Relaxed structures: Pm-3m Sr3SnO(100) on Pnma Cd2GeAs4(001)

2 cells of Sr3SnO(100) on 1 of Cd2GeAs4(001), with [01-1] along [100]; the film is strained by +2.2% and −0.4% in the plane and −0.4% along its normal. The learned potential PET-MAD placed the film on the substrate, for up to three pairs of terminations. DFT then relaxed up to 6 Å on each side of the interface, with the rest of the substrate held and the rest of the film rigid, and the same atoms of each slab alone.

The interface (32 As, 16 Cd, 8 Ge, 6 O, 6 Sn and 18 Sr atoms), relaxed in r2SCAN+rVV10:
86
Lattice="7.2303 0 0 0 7.4164 0 0 0 53.76" pbc="T T F"
As 0.278 3.783 7.312
As 0.272 7.347 7.309
Cd 2.626 0.001 8.444
Cd 2.626 3.703 8.454
Ge 6.765 1.857 8.617
As 6.484 5.564 8.656
As 4.38 1.853 9.19
As 2.921 5.564 10.361
As 0.808 1.851 10.736
Ge 0.538 5.564 10.767
Cd 4.308 0.211 11.389
Cd 4.314 3.505 11.388
As 6.898 0.083 11.964
As 6.901 3.625 11.962
As 3.29 0.098 13.843
As 3.29 3.61 13.843
Cd 0.666 0.19 14.415
Cd 0.666 3.518 14.415
Ge 4.191 5.562 15.019
As 4.443 1.854 15.09
As 6.555 5.562 15.558
As 0.675 1.854 16.584
Ge 3.039 1.854 17.123
As 2.787 5.562 17.052
Cd 6.564 3.898 17.727
Cd 6.564 7.226 17.727
As 3.94 3.806 18.299
As 3.94 7.318 18.299
As 0.325 3.806 20.208
As 0.325 7.318 20.208
Cd 2.949 3.898 20.78
Cd 2.949 7.226 20.78
Ge 6.654 1.854 21.384
As 6.402 5.562 21.455
As 4.29 1.854 21.923
As 2.94 5.562 22.949
As 0.828 1.854 23.417
Ge 0.576 5.562 23.488
Cd 4.281 0.19 24.092
Cd 4.281 3.518 24.092
As 6.905 0.098 24.664
As 6.905 3.61 24.664
As 3.205 3.697 26.514
As 3.278 0.151 26.569
Cd 0.645 0.258 27.175
Cd 0.598 3.436 27.192
As 4.478 1.977 27.649
Ge 4.212 5.603 27.724
As 6.588 5.569 28.183
As 0.75 1.71 29.537
Ge 3.186 1.895 29.696
As 2.967 5.663 29.879
Cd 6.595 3.869 30.309
Cd 7.03 6.7 30.826
As 4.177 0.092 30.929
As 3.972 3.735 31.095
Sr 1.983 0.922 33.251
Sr 1.859 4.703 33.394
Sr 5.588 1.049 33.552
O 0.105 2.814 33.643
Sr 5.479 4.791 33.662
O 3.611 6.421 33.809
Sr 0.181 2.806 36.049
Sn 3.714 2.813 36.028
Sn 0.074 6.569 36.065
Sr 3.611 6.598 36.111
Sr 1.894 0.984 38.633
Sr 5.509 0.984 38.633
O 0.086 2.838 38.633
Sr 1.894 4.692 38.633
Sr 5.509 4.692 38.633
O 3.701 6.546 38.633
Sr 0.086 2.838 41.187
Sn 3.701 2.838 41.187
Sn 0.086 6.546 41.187
Sr 3.701 6.546 41.187
Sr 1.895 0.987 43.763
Sr 5.509 0.985 43.764
O 0.087 2.837 43.802
Sr 1.894 4.693 43.764
Sr 5.51 4.695 43.763
O 3.702 6.545 43.802
Sn 3.7 2.837 46.113
Sn 0.085 6.545 46.113
Sr 0.085 2.837 46.47
Sr 3.7 6.545 46.47

The strained slab of Pm-3m Sr3SnO(100) alone (6 O, 6 Sn and 18 Sr atoms), relaxed in r2SCAN+rVV10:
30
Lattice="7.2303 0 0 0 7.4164 0 0 0 26.88" pbc="T T F"
Sr 1.886 1.021 6.952
Sr 5.504 1.021 6.953
Sr 1.889 4.729 6.953
Sr 5.501 4.729 6.952
O 0.081 2.872 7.117
O 3.696 6.58 7.117
Sr 0.081 2.877 9.536
Sn 3.696 2.875 9.451
Sn 0.081 6.584 9.451
Sr 3.696 6.585 9.536
Sr 1.888 1.024 12.096
Sr 5.503 1.024 12.096
O 0.081 2.878 12.096
Sr 1.888 4.732 12.096
Sr 5.503 4.732 12.096
O 3.696 6.586 12.096
Sr 0.081 2.878 14.651
Sn 3.696 2.878 14.651
Sn 0.081 6.586 14.651
Sr 3.696 6.586 14.651
Sr 1.89 1.026 17.227
Sr 5.504 1.024 17.228
Sr 1.889 4.733 17.228
Sr 5.505 4.734 17.227
O 0.082 2.876 17.266
O 3.697 6.585 17.266
Sn 3.695 2.877 19.577
Sn 0.08 6.585 19.577
Sr 0.08 2.877 19.934
Sr 3.695 6.585 19.934

The interface (32 As, 16 Cd, 8 Ge, 6 O, 6 Sn and 18 Sr atoms), relaxed in r2SCAN+rVV10:
86
Lattice="7.2303 0 0 0 7.4164 0 0 0 51.84" pbc="T T F"
As 0.278 3.783 6.626
As 0.272 7.347 6.623
Cd 2.626 0.001 7.758
Cd 2.626 3.703 7.768
Ge 6.765 1.857 7.931
As 6.484 5.564 7.97
As 4.38 1.853 8.504
As 2.921 5.564 9.675
As 0.808 1.851 10.049
Ge 0.538 5.564 10.081
Cd 4.308 0.211 10.703
Cd 4.314 3.505 10.702
As 6.898 0.083 11.278
As 6.901 3.625 11.276
As 3.29 0.098 13.157
As 3.29 3.61 13.157
Cd 0.666 0.19 13.729
Cd 0.666 3.518 13.729
Ge 4.191 5.562 14.333
As 4.443 1.854 14.404
As 6.555 5.562 14.872
As 0.675 1.854 15.898
Ge 3.039 1.854 16.437
As 2.787 5.562 16.366
Cd 6.564 3.898 17.04
Cd 6.564 7.226 17.04
As 3.94 3.806 17.613
As 3.94 7.318 17.613
As 0.325 3.806 19.522
As 0.325 7.318 19.522
Cd 2.949 3.898 20.094
Cd 2.949 7.226 20.094
Ge 6.654 1.854 20.698
As 6.402 5.562 20.769
As 4.29 1.854 21.237
As 2.94 5.562 22.263
As 0.828 1.854 22.731
Ge 0.576 5.562 22.802
Cd 4.281 0.19 23.405
Cd 4.281 3.518 23.405
As 6.905 0.098 23.978
As 6.905 3.61 23.978
As 3.252 3.49 25.823
As 3.265 7.363 25.906
Cd 0.638 0.23 26.494
Cd 0.624 3.452 26.494
As 4.468 1.747 27.009
Ge 4.255 5.389 27.031
As 6.638 5.566 27.543
As 0.696 1.961 28.869
Ge 3.112 1.766 29.031
As 3.054 5.266 29.182
Cd 6.629 7.174 29.871
Cd 0.297 4.486 29.967
As 4.002 7.298 30.173
As 4.333 3.369 30.403
Sr 7.054 2.173 32.283
Sr 3.36 5.741 32.519
Sn 7.096 5.84 32.565
Sn 3.456 2.323 32.833
Sr 5.296 0.339 34.984
Sr 1.673 0.371 35.005
O 7.098 2.185 35.006
Sr 1.632 4.067 35.079
Sr 5.304 4.067 35.062
O 3.469 5.948 35.073
Sn 3.471 2.206 37.559
Sr 7.086 2.206 37.559
Sr 3.471 5.914 37.559
Sn 7.086 5.914 37.559
Sr 1.664 0.352 40.114
Sr 5.279 0.352 40.114
O 7.086 2.206 40.114
Sr 1.664 4.06 40.114
Sr 5.279 4.06 40.114
O 3.471 5.914 40.114
Sr 7.085 2.203 42.675
Sr 3.47 5.911 42.675
Sn 3.474 2.205 42.781
Sn 7.089 5.913 42.781
O 7.085 2.199 45.096
O 3.47 5.907 45.096
Sr 1.657 0.343 45.263
Sr 5.279 0.341 45.26
Sr 1.664 4.049 45.26
Sr 5.272 4.051 45.263

The strained slab of Pm-3m Sr3SnO(100) alone (6 O, 6 Sn and 18 Sr atoms), relaxed in r2SCAN+rVV10:
30
Lattice="7.2303 0 0 0 7.4164 0 0 0 26.88" pbc="T T F"
Sr 7.099 2.135 6.975
Sr 3.482 5.841 6.973
Sn 3.483 2.135 7.356
Sn 7.098 5.843 7.356
Sr 1.673 0.279 9.662
Sr 5.288 0.282 9.658
O 7.099 2.134 9.66
Sr 1.679 3.987 9.66
Sr 5.293 3.992 9.662
O 3.483 5.842 9.661
Sn 3.482 2.134 12.231
Sr 7.097 2.134 12.231
Sr 3.482 5.843 12.231
Sn 7.097 5.843 12.231
Sr 1.675 0.28 14.785
Sr 5.29 0.28 14.785
O 7.097 2.134 14.785
Sr 1.675 3.988 14.785
Sr 5.29 3.988 14.785
O 3.482 5.843 14.785
Sr 7.096 2.132 17.347
Sr 3.481 5.84 17.347
Sn 3.485 2.134 17.453
Sn 7.101 5.842 17.453
O 7.097 2.127 19.768
O 3.481 5.835 19.768
Sr 1.668 0.272 19.935
Sr 5.29 0.27 19.931
Sr 1.675 3.978 19.931
Sr 5.283 3.98 19.935
